Relaxed structures from a DFT study of a Si dangling bond (backed by two Si and one O) near the interface of HfO2 on Si(001)

They can include metastable forms and reference structures, such as a clean host or a free molecule. Learned potentials proposed many of the starting structures, and made any amorphous part.

A reaction's end (H5Hf39O90Si104, net moment 1 μB), relaxed in r2SCAN:
238
Lattice="10.8885 0 0 0 10.8885 0 -0.3885 -0.5417 31.6355" pbc="T T T"
O 1.332 9.34 0.155
O 1.197 4.141 0.269
Si 7.642 8.375 0.374
Si 0.164 10.472 0.398
Si 5.366 10.708 0.422
Si 2.41 3.065 0.534
Si 10.873 5.181 0.648
Si 7.452 3.17 0.727
Si 5.833 4.965 0.717
Si 2.397 8.211 0.678
Si 1.242 1.305 1.671
Si 9.331 9.466 1.687
Si 6.544 1.328 1.837
Si 9.31 4.014 1.919
Si 3.98 4.094 1.92
Si 6.702 6.786 1.887
Si 3.935 9.492 1.869
Si 1.148 6.737 1.962
Si 8.02 -0.031 3.104
Si 10.732 2.592 3.139
Si 2.557 0.005 3.168
Si 5.288 8.114 3.219
Si 10.634 8.141 3.194
Si 5.224 2.647 3.276
Si 2.593 5.431 3.265
Si 8.057 5.461 3.288
Si 9.362 1.29 4.534
Si 1.198 4.004 4.524
Si 1.163 9.511 4.512
Si 6.672 9.503 4.52
Si 3.881 1.303 4.62
Si 6.634 4.052 4.566
Si 3.919 6.793 4.615
Si 9.39 6.792 4.648
Si 5.297 -0.055 5.912
Si 10.706 -0.05 5.918
Si 2.532 2.682 5.946
Si 8.01 2.675 5.898
Si 5.275 5.404 5.945
Si 10.765 5.386 5.922
Si 2.525 8.156 5.912
Si 7.993 8.155 5.938
Si 1.169 1.317 7.283
Si 6.647 1.316 7.281
Si 3.908 4.041 7.307
Si 9.374 4.036 7.259
Si 1.211 6.761 7.299
Si 6.64 6.781 7.284
Si 3.916 9.487 7.267
Si 9.358 9.491 7.309
Si 2.556 -0.037 8.613
Si 10.716 2.687 8.64
Si 8.019 5.411 8.606
Si 5.26 8.121 8.637
Si 7.995 -0.04 8.669
Si 5.282 2.672 8.651
Si 2.564 5.407 8.68
Si 10.718 8.115 8.655
Si 3.892 1.308 10.001
Si 9.367 1.338 10.009
Si 1.183 4.032 10.025
Si 6.665 4.065 9.97
Si 9.361 6.739 10.013
Si 3.942 6.762 10.034
Si 1.218 9.488 9.984
Si 6.607 9.475 10.013
Si -0.128 -0.022 11.334
Si 8.023 2.735 11.344
Si 7.95 8.069 11.349
Si 5.234 -0.05 11.372
Si 2.545 2.663 11.383
Si 5.312 5.378 11.373
Si 10.726 5.396 11.399
Si 2.568 8.137 11.36
Si 6.588 1.411 12.624
Si 9.358 9.473 12.577
Si 3.937 4.016 12.718
Si 1.247 6.755 12.721
Si 1.195 1.316 12.787
Si 9.37 4.047 12.792
Si 6.637 6.706 12.8
Si 3.889 9.472 12.781
Si 7.99 0.02 13.804
Si 10.694 8.133 13.953
Si 5.272 2.676 14.128
Si 2.651 5.398 14.092
Si 5.23 8.061 14.124
Si 2.546 -0.039 14.178
Si -0.12 2.72 14.17
Si 8.007 5.353 14.214
Si 6.688 9.563 15.146
Si 9.252 1.298 15.292
Si 9.488 6.753 15.42
Si 1.129 9.412 15.414
Si 1.318 4.085 15.526
Si 3.96 1.287 15.559
Si 6.592 3.998 15.603
Si 3.941 6.708 15.626
Si 8.128 8.33 16.438
Si 2.019 7.631 16.642
Si 10.342 10.59 16.555
Si 5.532 -0.061 16.734
Si 0.383 5.885 16.729
Si 7.666 2.235 16.761
Si 2.919 2.951 16.892
Si 5.151 5.193 17.108
O 9.188 9.481 17.198
O 6.627 1.053 17.31
O 7.01 7.634 17.352
O 4.036 4.009 17.571
H 8.418 4.505 17.661
H 8.399 5.242 17.808
O 10.601 0.423 18.014
H 2.203 8.07 18.043
O 4.985 9.86 17.957
O 2.357 2.314 18.288
O 0.085 5.491 18.268
O 5.728 5.76 18.535
Hf 5.97 8.007 19.038
Hf 9.222 10.25 19.299
O 7.705 9.01 19.412
Hf 0.99 1.408 19.462
O 1.666 10.302 19.549
O 3.901 7.891 19.584
Hf 3.669 10.004 19.709
O 10.575 2.861 19.764
O 8.082 0.925 19.865
O 4.338 1.064 19.929
O 8.607 6.198 19.881
O 5.974 3.03 20.031
Hf 10.131 4.885 19.958
Hf 3.945 3.175 20.208
O 10.107 8.77 20.304
Hf 6.828 4.971 20.448
O 2.479 4.564 20.487
O 8.509 3.804 20.642
O 5.479 9.727 20.624
O 6.518 7.137 20.743
O 10.477 0.4 20.779
Hf 6.252 0.888 20.777
O 2.085 1.976 21.069
O 4.813 5.071 21.056
Hf 3.329 6.625 21.139
Hf 8.385 7.871 21.176
Hf 9.202 2.037 21.369
O 0.34 5.292 21.547
Hf 0.851 9.596 21.478
O 1.513 7.662 21.582
O 2.949 10.081 21.64
O 7.602 9.944 21.893
O 7.307 1.96 22.175
O 4.046 2.892 22.243
Hf 1.66 3.822 22.285
O 4.416 7.676 22.331
O 9.135 6.374 22.435
O 6.901 4.962 22.494
O 5.241 0.485 22.648
O -0.227 2.839 22.551
Hf 3.195 0.884 22.747
O 10.171 8.758 22.848
Hf 5.686 9.129 22.759
O 3.031 5.446 22.936
Hf 0.157 6.784 23.006
Hf 5.018 4.544 23.224
O 7.408 7.991 23.241
O 1.067 -0.229 23.263
O 9.211 0.793 23.405
O 2.034 2.276 23.683
Hf 8.611 9.779 23.72
Hf 7.834 6.03 24.021
Hf 0.202 1.497 24.089
Hf 6.787 1.508 24.089
O 0.86 5.058 24.063
O 1.637 7.747 24.349
O 6.004 3.271 24.397
O 6.665 10.377 24.447
O 3.301 -0.232 24.495
O 5.724 6.014 24.514
O 9.938 6.678 24.848
O 4.96 8.609 24.756
Hf 2.617 6.007 24.953
O 3.669 4.255 25.095
O 8.545 4.443 25.216
Hf 1.66 9.596 25.27
O 0.246 2.878 25.541
O 5.124 1.364 25.589
O 8.865 9.637 25.707
O 0.725 0.419 25.796
O 7.994 1.533 25.767
Hf 10.515 4.823 25.772
O 7.649 7.069 25.841
Hf 4.79 10.298 25.894
Hf 5.671 7.276 26.1
Hf 4.377 3.01 26.419
O 3.659 6.848 26.493
O 1.412 5.674 26.551
Hf 9.41 7.791 26.575
O 0.35 8.727 26.735
Hf 7.796 3.305 26.845
O 3.058 9.506 26.787
O 5.938 4.204 26.897
O 6.229 9.216 27.052
Hf 8.011 -0.116 27.313
O 2.504 2.713 27.348
Hf 0.478 1.844 27.362
O 9.774 3.4 27.359
O 9.892 6.011 27.515
O 4.497 0.344 27.939
O 9.821 0.514 27.869
O 7.097 1.718 28.021
Hf 2.335 6.683 28.124
O 6.119 6.748 28.112
O 8.896 8.917 28.219
O 1.437 0.237 28.551
O 7.827 4.341 28.744
O 3.676 5.303 28.685
Hf -0.066 9.738 28.691
O 4.733 2.967 28.766
Hf 3.127 9.946 28.806
Hf 5.859 4.905 28.882
Hf 10.087 4.641 29.023
O 1.645 8.479 29.002
O 0.528 2.991 29.096
O 6.938 -0.427 29.193
Hf 2.503 3.636 29.163
O 1.199 5.384 29.188
O 4.385 8.459 29.244
Hf 6.369 8.494 29.179
Hf 5.638 1.182 29.282
O 7.492 7.355 30.482
O 10.213 10.245 30.52
O 4.434 -0.024 30.649
O 2.782 2.427 30.735
O 5.363 4.865 30.799
H 7.273 2.291 30.882
O 9.771 5.12 30.921
H 2.66 6.991 31.157
O 6.094 9.017 31.573

A reaction's end (H5Hf39O90Si104, net moment 1 μB), relaxed in r2SCAN:
238
Lattice="10.8885 0 0 0 10.8885 0 -0.3885 -0.5417 31.6355" pbc="T T T"
O 1.337 9.341 0.155
O 1.202 4.14 0.268
Si 7.646 8.373 0.373
Si 0.168 10.471 0.398
Si 5.37 10.707 0.424
Si 2.415 3.063 0.531
Si 10.878 5.179 0.648
Si 7.456 3.169 0.725
Si 5.836 4.962 0.718
Si 2.402 8.21 0.676
Si 1.246 1.303 1.67
Si 9.335 9.464 1.686
Si 6.55 1.327 1.835
Si 9.314 4.012 1.918
Si 3.985 4.091 1.92
Si 6.706 6.784 1.887
Si 3.939 9.489 1.869
Si 1.153 6.736 1.96
Si 8.025 -0.032 3.102
Si 10.737 2.59 3.137
Si 2.562 0.003 3.166
Si 5.292 8.112 3.218
Si 10.639 8.139 3.192
Si 5.229 2.644 3.274
Si 2.598 5.429 3.263
Si 8.062 5.459 3.286
Si 9.368 1.288 4.532
Si 1.203 4.002 4.521
Si 1.168 9.51 4.51
Si 6.678 9.502 4.518
Si 3.887 1.301 4.618
Si 6.64 4.048 4.563
Si 3.924 6.791 4.614
Si 9.395 6.79 4.644
Si 5.303 -0.057 5.909
Si 10.712 -0.052 5.915
Si 2.538 2.681 5.942
Si 8.017 2.672 5.895
Si 5.28 5.399 5.941
Si 10.77 5.386 5.918
Si 2.53 8.155 5.91
Si 7.999 8.154 5.934
Si 1.176 1.316 7.279
Si 6.653 1.314 7.278
Si 3.912 4.04 7.304
Si 9.381 4.035 7.255
Si 1.214 6.76 7.296
Si 6.647 6.776 7.275
Si 3.923 9.485 7.263
Si 9.364 9.488 7.306
Si 2.562 -0.039 8.609
Si 5.288 2.67 8.647
Si 10.726 2.688 8.635
Si 8.026 5.41 8.601
Si 5.266 8.113 8.626
Si 8.002 -0.042 8.664
Si 2.566 5.405 8.677
Si 10.723 8.113 8.654
Si 3.898 1.306 9.997
Si 9.377 1.339 9.999
Si 1.189 4.032 10.028
Si 6.671 4.065 9.963
Si 9.367 6.734 10.012
Si 3.944 6.763 10.026
Si 1.224 9.488 9.98
Si 6.616 9.462 10.001
Si -0.119 -0.016 11.326
Si 8.033 2.736 11.332
Si 7.959 8.065 11.348
Si 5.233 -0.071 11.352
Si 2.555 2.66 11.386
Si 5.315 5.382 11.361
Si 10.729 5.394 11.403
Si 2.574 8.137 11.357
Si 6.603 1.386 12.588
Si 9.371 9.476 12.567
Si 3.956 4.021 12.719
Si 1.254 6.758 12.72
Si 1.203 1.315 12.789
Si 9.371 4.041 12.793
Si 6.625 6.711 12.791
Si 3.891 9.474 12.784
Si 7.991 0.005 13.791
Si -0.165 8.165 13.948
Si 5.255 2.602 14.056
Si 2.654 5.393 14.091
Si 5.225 8.064 14.13
Si 2.56 -0.031 14.187
Si -0.121 2.708 14.171
Si 8.015 5.382 14.183
Si 6.683 9.567 15.148
Si 9.236 1.284 15.276
Si 9.489 6.789 15.372
Si 1.146 9.422 15.432
Si 1.315 4.083 15.519
Si 3.977 1.304 15.566
Si 3.933 6.702 15.622
Si 7.062 4.344 16.115
Si 8.116 8.328 16.443
Si 1.999 7.607 16.646
Si 10.336 10.59 16.553
Si 5.541 -0.047 16.74
Si 0.334 5.87 16.701
Si 7.732 2.204 16.843
Si 2.932 2.974 16.89
H 8.056 4.968 17.082
Si 5.148 5.254 17.164
O 9.187 9.476 17.2
O 6.628 1.058 17.328
O 6.983 7.652 17.355
O 4.057 4.027 17.554
O 10.59 0.434 18.009
O 4.98 9.875 17.958
H 8.511 2.543 18.053
H 2.192 8.024 18.053
O -0.024 5.444 18.219
O 2.361 2.333 18.282
O 5.625 5.846 18.619
Hf 5.96 8.023 19.059
Hf 9.227 10.245 19.302
O 7.713 9.003 19.417
Hf 0.989 1.42 19.456
O 1.662 10.314 19.538
O 3.883 7.924 19.604
Hf 3.662 10.021 19.706
O 10.57 2.862 19.782
O 8.076 0.901 19.899
O 4.335 1.081 19.935
O 8.559 6.178 19.86
O 5.972 3.053 20.024
Hf 10.097 4.883 19.957
Hf 3.945 3.186 20.22
O 10.113 8.764 20.301
O 2.483 4.578 20.485
Hf 6.819 4.986 20.473
O 5.479 9.743 20.624
O 8.495 3.796 20.654
O 10.482 0.401 20.779
Hf 6.241 0.897 20.786
O 6.508 7.169 20.787
O 2.082 1.99 21.065
O 4.81 5.078 21.094
Hf 3.326 6.635 21.145
Hf 8.382 7.88 21.185
Hf 9.198 2.03 21.381
O 0.333 5.298 21.534
Hf 0.849 9.601 21.479
O 1.51 7.666 21.586
O 2.938 10.094 21.636
O 7.606 9.921 21.899
O 7.297 1.963 22.187
O 4.054 2.886 22.249
Hf 1.646 3.83 22.278
O 4.397 7.688 22.348
O 9.129 6.369 22.424
O 6.901 4.952 22.513
O -0.235 2.846 22.56
O 5.237 0.477 22.655
Hf 3.193 0.885 22.751
O 10.168 8.757 22.845
Hf 5.693 9.12 22.76
O 3.019 5.447 22.94
Hf 0.151 6.785 23.001
Hf 5.007 4.546 23.239
O 1.063 -0.228 23.268
O 7.417 7.989 23.267
O 9.214 0.794 23.4
O 2.03 2.282 23.678
Hf 8.613 9.781 23.728
Hf 7.833 6.031 24.028
Hf 0.202 1.501 24.091
Hf 6.779 1.509 24.1
O 0.85 5.062 24.06
O 5.986 3.268 24.422
O 1.628 7.751 24.35
O 6.67 10.378 24.448
O 3.296 -0.231 24.499
O 5.723 6.017 24.519
O 9.929 6.68 24.845
O 4.965 8.611 24.76
Hf 2.608 6.014 24.952
O 3.662 4.263 25.097
O 8.544 4.44 25.219
Hf 1.655 9.598 25.272
O 0.249 2.881 25.545
O 5.122 1.356 25.596
O 8.865 9.635 25.714
O 0.72 0.42 25.799
O 7.996 1.534 25.768
Hf 10.513 4.823 25.772
O 7.648 7.059 25.857
Hf 4.785 10.295 25.9
Hf 5.67 7.276 26.105
Hf 4.384 3.016 26.413
O 3.656 6.851 26.492
O 1.407 5.677 26.551
Hf 9.407 7.789 26.58
O 0.348 8.727 26.739
O 3.054 9.506 26.791
Hf 7.797 3.307 26.851
O 5.94 4.211 26.902
O 6.229 9.217 27.057
Hf 8.01 -0.116 27.317
O 2.508 2.713 27.346
Hf 0.48 1.845 27.365
O 9.774 3.399 27.362
O 9.893 6.01 27.517
O 4.496 0.341 27.945
O 9.82 0.515 27.872
O 7.094 1.718 28.02
Hf 2.334 6.685 28.125
O 6.115 6.75 28.118
O 8.895 8.917 28.223
O 1.436 0.238 28.553
O 7.828 4.341 28.748
O 3.677 5.306 28.684
Hf -0.067 9.738 28.691
O 4.734 2.969 28.765
Hf 3.125 9.946 28.811
Hf 5.86 4.907 28.885
Hf 10.091 4.641 29.025
O 1.644 8.479 29.005
O 0.532 2.992 29.097
O 6.938 -0.425 29.197
Hf 2.509 3.635 29.159
O 1.201 5.384 29.188
O 4.384 8.46 29.248
Hf 6.367 8.496 29.183
Hf 5.636 1.183 29.284
O 7.493 7.353 30.481
O 10.215 10.245 30.522
O 4.435 -0.024 30.653
O 2.787 2.426 30.732
O 5.359 4.864 30.802
H 7.277 2.291 30.881
O 9.774 5.12 30.922
H 2.664 6.992 31.155
O 6.097 9.015 31.573

A reaction's end (H5Hf39O90Si104, net moment 1 μB), relaxed in HSE06:
238
Lattice="10.8885 0 0 0 10.8885 0 -0.3885 -0.5417 31.6355" pbc="T T T"
O 1.337 9.349 0.185
O 1.189 4.136 0.306
Si 7.64 8.389 0.396
Si 0.169 10.478 0.409
Si 5.375 10.721 0.446
Si 2.407 3.069 0.558
Si 5.838 4.966 0.739
Si 10.872 5.184 0.664
Si 2.398 8.221 0.711
Si 7.451 3.177 0.771
Si 1.238 1.31 1.691
Si 9.333 9.476 1.702
Si 6.544 1.334 1.871
Si 9.31 4.027 1.944
Si 3.981 4.099 1.938
Si 6.699 6.795 1.902
Si 3.936 9.506 1.89
Si 1.143 6.742 1.98
Si 8.023 -0.026 3.123
Si 2.555 0.013 3.185
Si 10.731 2.598 3.155
Si 5.285 8.121 3.234
Si 10.629 8.147 3.207
Si 5.219 2.654 3.295
Si 2.591 5.436 3.279
Si 8.052 5.471 3.302
Si 9.361 1.297 4.549
Si 1.197 4.008 4.535
Si 1.16 9.516 4.522
Si 6.671 9.508 4.532
Si 3.876 1.31 4.637
Si 6.631 4.059 4.576
Si 3.916 6.799 4.626
Si 9.385 6.8 4.661
Si 5.294 -0.051 5.919
Si 10.703 -0.046 5.926
Si 8.006 2.68 5.904
Si 10.761 5.391 5.928
Si 2.52 8.161 5.919
Si 7.989 8.161 5.949
Si 2.527 2.688 5.957
Si 5.271 5.409 5.953
Si 1.165 1.321 7.288
Si 6.643 1.321 7.284
Si 3.904 4.046 7.312
Si 9.37 4.04 7.261
Si 1.206 6.765 7.303
Si 6.635 6.785 7.288
Si 3.912 9.49 7.27
Si 9.354 9.496 7.315
Si 2.552 -0.035 8.613
Si 10.709 2.69 8.64
Si 8.014 5.414 8.605
Si 5.254 8.124 8.637
Si 7.99 -0.035 8.669
Si 5.277 2.674 8.651
Si 2.558 5.41 8.681
Si 10.713 8.118 8.655
Si 3.887 1.309 9.997
Si 9.361 1.341 10.006
Si 1.177 4.034 10.021
Si 6.66 4.068 9.965
Si 9.355 6.74 10.009
Si 3.936 6.765 10.031
Si 1.213 9.491 9.979
Si 6.6 9.479 10.008
Si -0.135 -0.021 11.326
Si 8.017 2.738 11.336
Si 7.943 8.07 11.338
Si 5.227 -0.049 11.366
Si 2.537 2.662 11.372
Si 5.305 5.38 11.364
Si 10.719 5.396 11.392
Si 2.561 8.139 11.353
Si 6.582 1.413 12.612
Si 9.35 9.472 12.564
Si 3.929 4.014 12.701
Si 1.24 6.756 12.708
Si 1.189 1.315 12.775
Si 9.363 4.048 12.782
Si 6.63 6.708 12.787
Si 3.882 9.473 12.772
Si 7.982 0.018 13.787
Si 10.685 8.132 13.936
Si 5.265 2.678 14.108
Si 2.642 5.395 14.07
Si 5.221 8.061 14.109
Si 2.538 -0.04 14.165
Si -0.127 2.718 14.153
Si 7.999 5.356 14.196
Si 6.678 9.564 15.131
Si 9.248 1.292 15.271
Si 9.479 6.756 15.402
Si 1.117 9.408 15.396
Si 3.954 1.289 15.536
Si 1.311 4.085 15.501
Si 6.58 4.006 15.578
Si 3.93 6.701 15.598
Si 8.12 8.335 16.422
Si 10.333 10.585 16.544
Si 2.008 7.619 16.611
Si 5.524 -0.053 16.716
Si 7.658 2.24 16.721
Si 0.369 5.877 16.706
Si 2.911 2.951 16.866
Si 5.137 5.194 17.087
O 9.179 9.482 17.185
O 6.619 1.065 17.274
O 7.002 7.652 17.34
O 4.025 4.009 17.535
H 8.381 4.549 17.59
H 8.359 5.285 17.748
O 4.98 9.88 17.948
O 10.598 0.412 18.002
H 2.211 8.052 18.01
O 0.06 5.475 18.238
O 2.342 2.304 18.25
O 5.711 5.763 18.511
Hf 5.97 8.009 19.03
Hf 9.223 10.244 19.292
Hf 0.995 1.406 19.447
O 7.711 8.998 19.413
O 1.672 10.307 19.542
O 3.902 7.903 19.579
Hf 3.675 10.012 19.709
O 10.578 2.855 19.762
O 8.082 0.912 19.871
O 4.339 1.071 19.943
Hf 10.134 4.876 19.945
O 8.609 6.184 19.886
O 5.973 3.027 20.051
Hf 3.948 3.18 20.227
O 10.103 8.773 20.307
O 2.487 4.574 20.493
Hf 6.832 4.967 20.456
O 8.514 3.796 20.632
O 5.485 9.733 20.619
O 6.521 7.125 20.725
O 10.482 0.398 20.763
Hf 6.252 0.891 20.785
O 2.091 1.99 21.052
O 4.817 5.071 21.061
Hf 3.335 6.63 21.139
Hf 8.381 7.864 21.171
Hf 9.209 2.031 21.36
O 0.337 5.289 21.541
Hf 0.85 9.595 21.472
O 1.513 7.662 21.581
O 2.943 10.087 21.632
O 7.599 9.93 21.899
O 7.32 1.946 22.185
O 4.038 2.898 22.25
Hf 1.658 3.826 22.283
O 4.422 7.681 22.325
O 9.138 6.38 22.44
O -0.225 2.832 22.546
O 6.904 4.958 22.498
O 5.239 0.486 22.648
Hf 3.19 0.882 22.742
O 10.18 8.759 22.85
Hf 5.69 9.13 22.763
O 3.035 5.454 22.936
Hf 0.157 6.785 23.004
Hf 5.017 4.55 23.228
O 7.41 7.985 23.238
O 1.078 -0.226 23.258
O 9.228 0.779 23.404
O 2.031 2.274 23.671
Hf 8.612 9.773 23.718
Hf 7.839 6.027 24.027
Hf 0.205 1.495 24.084
Hf 6.777 1.506 24.096
O 0.865 5.063 24.062
O 5.98 3.261 24.401
O 1.634 7.747 24.35
O 6.668 10.375 24.44
O 3.309 -0.239 24.49
O 5.739 6.009 24.52
O 9.94 6.668 24.85
O 4.973 8.602 24.761
Hf 2.614 6.01 24.951
O 3.673 4.266 25.091
O 8.55 4.438 25.227
Hf 1.664 9.599 25.263
O 0.248 2.873 25.541
O 5.126 1.354 25.601
O 8.861 9.626 25.706
O 0.736 0.422 25.788
O 7.985 1.528 25.77
Hf 10.52 4.818 25.775
O 7.657 7.066 25.844
Hf 4.795 10.289 25.894
Hf 5.681 7.269 26.108
Hf 4.386 3.015 26.407
O 3.663 6.843 26.493
O 1.418 5.673 26.551
Hf 9.42 7.787 26.572
O 0.349 8.738 26.729
O 3.063 9.507 26.78
Hf 7.81 3.297 26.863
O 5.949 4.185 26.912
O 6.228 9.2 27.056
Hf 8.026 -0.124 27.318
O 2.52 2.708 27.349
Hf 0.494 1.839 27.359
O 9.79 3.402 27.362
O 9.906 6.007 27.518
O 4.514 0.322 27.947
O 9.837 0.508 27.866
O 7.123 1.706 28.037
Hf 2.345 6.665 28.123
O 6.119 6.736 28.123
O 8.915 8.917 28.215
O 1.447 0.228 28.549
O 7.836 4.333 28.746
O 3.687 5.286 28.687
Hf -0.057 9.735 28.692
O 4.744 2.949 28.777
Hf 3.133 9.936 28.793
Hf 5.863 4.888 28.895
Hf 10.104 4.637 29.027
O 1.655 8.466 28.986
O 0.544 2.986 29.089
O 6.949 -0.443 29.187
Hf 2.516 3.622 29.169
O 1.217 5.369 29.19
Hf 6.367 8.486 29.184
Hf 5.654 1.165 29.283
O 4.39 8.463 29.258
O 7.484 7.372 30.506
O 10.235 10.241 30.527
O 4.465 -0.008 30.67
O 2.771 2.437 30.759
O 5.379 4.841 30.814
H 7.277 2.294 30.929
O 9.788 5.109 30.926
H 2.66 7.003 31.191
O 6.099 9.03 31.608

A reaction's end (H5Hf39O90Si104, net moment 1 μB), relaxed in HSE06:
238
Lattice="10.8885 0 0 0 10.8885 0 -0.3885 -0.5417 31.6355" pbc="T T T"
O 1.342 9.349 0.185
O 1.193 4.135 0.305
Si 7.645 8.388 0.396
Si 0.172 10.478 0.409
Si 5.38 10.721 0.448
Si 2.411 3.068 0.554
Si 5.841 4.965 0.74
Si 10.876 5.183 0.663
Si 2.402 8.221 0.708
Si 7.455 3.177 0.768
Si 1.244 1.309 1.689
Si 9.338 9.475 1.701
Si 6.55 1.333 1.869
Si 9.314 4.025 1.942
Si 3.984 4.096 1.937
Si 6.703 6.794 1.902
Si 3.941 9.504 1.889
Si 1.149 6.741 1.977
Si 8.028 -0.027 3.121
Si 2.559 0.012 3.183
Si 10.736 2.596 3.152
Si 5.29 8.12 3.233
Si 10.635 8.146 3.205
Si 5.224 2.651 3.293
Si 2.596 5.435 3.276
Si 8.057 5.47 3.3
Si 9.367 1.295 4.546
Si 1.202 4.008 4.531
Si 1.165 9.514 4.519
Si 6.677 9.507 4.529
Si 3.882 1.308 4.633
Si 6.636 4.056 4.572
Si 3.921 6.798 4.624
Si 9.39 6.799 4.657
Si 5.299 -0.053 5.915
Si 10.709 -0.048 5.923
Si 8.012 2.679 5.901
Si 5.276 5.404 5.947
Si 10.766 5.39 5.923
Si 2.525 8.159 5.916
Si 7.995 8.16 5.944
Si 2.533 2.687 5.953
Si 1.172 1.32 7.283
Si 6.648 1.319 7.28
Si 3.908 4.045 7.309
Si 9.377 4.04 7.256
Si 1.209 6.764 7.299
Si 6.641 6.78 7.279
Si 3.918 9.489 7.265
Si 9.36 9.493 7.311
Si 2.557 -0.037 8.607
Si 5.282 2.673 8.646
Si 10.719 2.691 8.633
Si 8.021 5.413 8.599
Si 5.26 8.116 8.625
Si 7.996 -0.037 8.664
Si 2.56 5.409 8.676
Si 10.717 8.116 8.653
Si 3.893 1.307 9.992
Si 9.37 1.342 9.995
Si 1.183 4.034 10.022
Si 6.666 4.068 9.958
Si 9.361 6.736 10.007
Si 3.938 6.766 10.022
Si 1.218 9.49 9.975
Si 6.61 9.465 9.994
Si 5.225 -0.071 11.343
Si -0.127 -0.016 11.317
Si 8.028 2.739 11.323
Si 2.566 8.138 11.349
Si 7.951 8.066 11.337
Si 2.546 2.658 11.374
Si 5.308 5.382 11.351
Si 10.723 5.395 11.394
Si 6.6 1.383 12.571
Si 9.363 9.474 12.554
Si 3.946 4.019 12.7
Si 1.247 6.758 12.708
Si 1.195 1.315 12.775
Si 9.366 4.042 12.782
Si 6.618 6.713 12.776
Si 3.883 9.474 12.772
Si 7.984 0.002 13.776
Si 10.713 8.161 13.932
Si 5.241 2.593 14.031
Si 2.646 5.39 14.07
Si 5.217 8.063 14.112
Si 2.547 -0.034 14.17
Si -0.128 2.708 14.155
Si 8.008 5.385 14.163
Si 6.673 9.566 15.132
Si 9.232 1.281 15.256
Si 9.479 6.788 15.358
Si 1.133 9.417 15.411
Si 3.963 1.299 15.543
Si 1.308 4.084 15.497
Si 3.926 6.696 15.594
Si 7.064 4.358 16.098
Si 8.108 8.333 16.427
Si 10.326 10.585 16.54
Si 1.991 7.598 16.614
Si 5.527 -0.045 16.72
Si 0.324 5.866 16.681
Si 7.717 2.209 16.803
Si 2.925 2.973 16.864
H 8.065 4.977 17.056
Si 5.141 5.255 17.141
O 9.177 9.478 17.186
O 6.61 1.072 17.281
O 6.977 7.668 17.344
O 4.054 4.025 17.509
O 4.973 9.893 17.949
O 10.59 0.421 17.997
H 8.488 2.54 18.02
H 2.205 8.012 18.018
O 2.352 2.327 18.249
O -0.034 5.439 18.196
O 5.614 5.846 18.595
Hf 5.961 8.02 19.053
Hf 9.227 10.241 19.294
Hf 0.995 1.418 19.441
O 7.72 8.992 19.419
O 1.67 10.32 19.532
O 3.886 7.932 19.599
Hf 3.67 10.027 19.708
O 10.572 2.856 19.774
O 8.078 0.892 19.901
Hf 10.104 4.875 19.943
O 8.568 6.167 19.869
O 4.339 1.085 19.952
O 5.973 3.049 20.047
Hf 3.951 3.189 20.242
O 10.11 8.769 20.303
O 2.492 4.585 20.492
Hf 6.826 4.98 20.486
O 8.504 3.791 20.648
O 5.484 9.746 20.62
O 10.488 0.401 20.762
Hf 6.245 0.895 20.795
O 6.515 7.153 20.769
O 2.089 2.003 21.05
O 4.815 5.077 21.099
Hf 3.332 6.638 21.145
Hf 8.381 7.874 21.18
Hf 9.205 2.026 21.373
O 0.331 5.295 21.528
Hf 0.848 9.601 21.472
O 1.51 7.665 21.584
O 2.933 10.098 21.629
O 7.603 9.912 21.905
O 7.311 1.948 22.198
O 4.046 2.893 22.259
Hf 1.645 3.832 22.277
O 4.405 7.691 22.341
O 9.131 6.374 22.431
O 6.903 4.946 22.521
O -0.23 2.838 22.553
O 5.236 0.478 22.657
Hf 3.188 0.883 22.747
O 10.174 8.757 22.843
Hf 5.696 9.121 22.765
O 3.023 5.457 22.94
Hf 0.15 6.786 22.998
Hf 5.006 4.553 23.244
O 1.074 -0.226 23.262
O 7.418 7.984 23.262
O 9.233 0.779 23.398
O 2.028 2.28 23.667
Hf 8.613 9.776 23.725
Hf 7.839 6.03 24.034
Hf 0.205 1.499 24.086
Hf 6.767 1.507 24.107
O 0.855 5.066 24.059
O 5.957 3.258 24.43
O 1.624 7.751 24.351
O 6.673 10.376 24.442
O 3.304 -0.238 24.496
O 5.738 6.012 24.526
O 9.931 6.67 24.847
O 4.977 8.603 24.767
Hf 2.605 6.018 24.951
O 3.664 4.275 25.092
O 8.548 4.435 25.231
Hf 1.659 9.601 25.266
O 0.25 2.876 25.544
O 5.125 1.346 25.61
O 8.862 9.626 25.712
O 0.731 0.423 25.791
O 7.986 1.53 25.771
Hf 10.516 4.819 25.774
O 7.655 7.057 25.86
Hf 4.789 10.285 25.901
Hf 5.68 7.269 26.115
Hf 4.394 3.022 26.397
O 3.658 6.846 26.493
O 1.412 5.676 26.55
Hf 9.418 7.786 26.577
O 0.348 8.736 26.734
O 3.059 9.506 26.785
Hf 7.811 3.299 26.867
O 5.951 4.193 26.916
O 6.228 9.201 27.061
Hf 8.025 -0.123 27.321
O 2.525 2.709 27.345
Hf 0.495 1.84 27.361
O 9.79 3.401 27.365
O 9.906 6.006 27.52
O 9.836 0.509 27.869
O 4.513 0.319 27.954
O 7.12 1.707 28.036
Hf 2.343 6.667 28.123
O 6.115 6.739 28.131
O 8.914 8.917 28.219
O 1.446 0.229 28.552
O 3.688 5.289 28.686
Hf -0.058 9.736 28.692
O 4.745 2.952 28.777
O 7.836 4.333 28.75
Hf 3.131 9.936 28.799
Hf 5.864 4.89 28.899
Hf 10.107 4.636 29.028
O 1.654 8.466 28.99
O 0.548 2.986 29.089
O 6.951 -0.44 29.191
Hf 2.522 3.622 29.164
O 1.218 5.368 29.189
Hf 6.368 8.489 29.188
Hf 5.652 1.167 29.285
O 4.39 8.466 29.265
O 7.488 7.371 30.506
O 10.235 10.24 30.529
O 4.466 -0.007 30.675
O 2.775 2.436 30.756
O 5.376 4.842 30.817
H 7.282 2.294 30.927
O 9.791 5.109 30.926
H 2.663 7.004 31.188
O 6.103 9.03 31.608
